Relaxed structures from a DFT study of the reaction Ga(CH3)3(g) → Ga(CH3)2* + CH3* (dissociative adsorption; Ga(CH3)2 goes to the As atom and CH3 to the In atom) at two bonded surface atoms (bare In and bare As) on clean InAs(110)

They can include metastable forms and reference structures, such as a clean host or a free molecule. Learned potentials proposed many of the starting structures, and made any amorphous part.

A slab (As30C3GaH21In30), relaxed in r2SCAN+rVV10 with the first 24 atoms held:
85
Lattice="12.9031 0 0 0 12.1652 0 0 0 27.5" pbc="T T F"
H 0 1.01 6
H 4.301 1.01 6
H 8.602 1.01 6
H 0 7.093 6
H 4.301 7.093 6
H 8.602 7.093 6
H 2.151 3.679 6.18
H 6.452 3.679 6.18
H 10.753 3.679 6.18
H 2.151 9.761 6.18
H 6.452 9.761 6.18
H 10.753 9.761 6.18
In 0 0 7.429
In 4.301 0 7.429
In 8.602 0 7.429
As 2.151 4.562 7.429
As 6.452 4.562 7.429
As 10.753 4.562 7.429
In 0 6.083 7.429
In 4.301 6.083 7.429
In 8.602 6.083 7.429
As 2.151 10.645 7.429
As 6.452 10.645 7.429
As 10.753 10.645 7.429
In 6.451 2.946 9.531
In 10.754 2.949 9.537
In 2.151 2.95 9.536
In 2.145 9.036 9.542
In 6.453 9.034 9.538
In 10.755 9.038 9.542
As 0.001 1.427 9.607
As 4.301 1.427 9.6
As 8.603 1.425 9.608
As 4.299 7.515 9.602
As 8.605 7.512 9.602
As 12.901 7.508 9.606
As 2.145 4.433 11.73
As 6.45 4.444 11.716
As 10.76 4.427 11.734
In 0 5.976 11.725
In 4.291 5.97 11.71
In 8.614 5.961 11.705
As 2.144 10.516 11.734
As 6.451 10.51 11.727
As 10.757 10.52 11.733
In 4.297 12.039 11.702
In 8.6 12.044 11.719
In 0.001 12.058 11.726
As 4.29 1.391 13.838
As 4.298 7.54 13.843
As 8.61 7.531 13.831
As 0.001 1.434 13.88
As 8.597 1.408 13.868
In 2.168 2.948 13.948
In 6.436 2.919 13.895
As 0.008 7.537 13.864
In 10.741 2.948 13.959
In 2.155 9.086 13.992
In 6.457 9.066 13.974
In 10.755 9.07 13.975
In 0.001 5.557 15.544
In 8.699 5.597 15.545
In 4.217 5.599 15.554
In 12.898 11.633 15.595
In 4.299 11.714 15.722
In 8.585 11.663 15.667
As 6.458 4.381 16.132
As 2.134 4.243 16.283
As 10.777 4.243 16.292
As 6.446 10.301 16.28
As 10.75 10.34 16.302
As 2.142 10.35 16.32
H 5.489 1.233 16.649
H 8.436 1.794 16.912
H 4.025 1.981 17.414
C 4.989 1.504 17.584
C 8.164 1.754 17.974
Ga 6.455 2.762 18.213
H 4.928 0.66 18.275
H 7.99 0.716 18.279
H 9.016 2.14 18.536
H 5.139 4.482 19.587
C 6.1 3.98 19.712
H 6.879 4.74 19.796
H 6.07 3.423 20.651

A slab (As30C3GaH21In30), relaxed in r2SCAN+rVV10 with the first 24 atoms held:
85
Lattice="12.9031 0 0 0 12.1652 0 0 0 27.5" pbc="T T F"
H 0 1.01 6
H 4.301 1.01 6
H 8.602 1.01 6
H 0 7.093 6
H 4.301 7.093 6
H 8.602 7.093 6
H 2.151 3.679 6.18
H 6.452 3.679 6.18
H 10.753 3.679 6.18
H 2.151 9.761 6.18
H 6.452 9.761 6.18
H 10.753 9.761 6.18
In 0 0 7.429
In 4.301 0 7.429
In 8.602 0 7.429
As 2.151 4.562 7.429
As 6.452 4.562 7.429
As 10.753 4.562 7.429
In 0 6.083 7.429
In 4.301 6.083 7.429
In 8.602 6.083 7.429
As 2.151 10.645 7.429
As 6.452 10.645 7.429
As 10.753 10.645 7.429
In 2.149 2.947 9.531
In 6.453 2.951 9.538
In 10.751 2.954 9.54
In 2.151 9.034 9.539
In 6.453 9.031 9.535
In 10.754 9.035 9.538
As 4.302 1.426 9.605
As 8.602 1.425 9.606
As 12.9 1.426 9.606
As 0 7.511 9.605
As 4.301 7.512 9.602
As 8.604 7.511 9.605
As 6.456 4.437 11.727
As 10.75 4.44 11.73
As 2.152 4.452 11.706
In 4.31 5.972 11.714
In 8.601 5.977 11.723
In 12.896 5.978 11.723
As 2.147 10.512 11.735
As 6.454 10.5 11.733
As 10.751 10.509 11.735
In 4.307 12.034 11.705
In 8.6 12.043 11.715
In 12.898 12.048 11.717
As 4.33 1.422 13.843
As 0.001 1.453 13.848
As 8.602 1.434 13.85
In 2.185 2.935 13.884
As 4.288 7.493 13.86
As 8.595 7.514 13.878
As 12.902 7.514 13.873
In 6.46 2.977 13.961
In 10.743 2.971 13.96
In 2.154 9.044 13.969
In 6.434 9.033 13.97
In 10.751 9.044 13.971
In 0 11.652 15.548
In 8.568 5.537 15.576
In 12.866 5.542 15.576
In 4.31 11.631 15.558
In 8.606 11.631 15.551
In 4.28 5.61 15.672
As 2.106 4.185 16.221
As 6.425 4.233 16.284
As 10.72 4.244 16.288
As 6.458 10.341 16.283
As 2.147 10.366 16.278
As 10.762 10.353 16.282
H 4.089 8.035 16.996
H 0.812 7.54 17.274
H 5.251 6.943 17.807
C 4.217 7.293 17.786
C 0.939 6.974 18.204
Ga 2.681 6.047 18.278
H 0.103 6.282 18.346
H 4.1 7.866 18.72
H 0.875 7.714 19.008
H 4.047 4.133 19.284
C 3.177 4.704 19.613
H 2.358 4.011 19.804
H 3.436 5.201 20.552
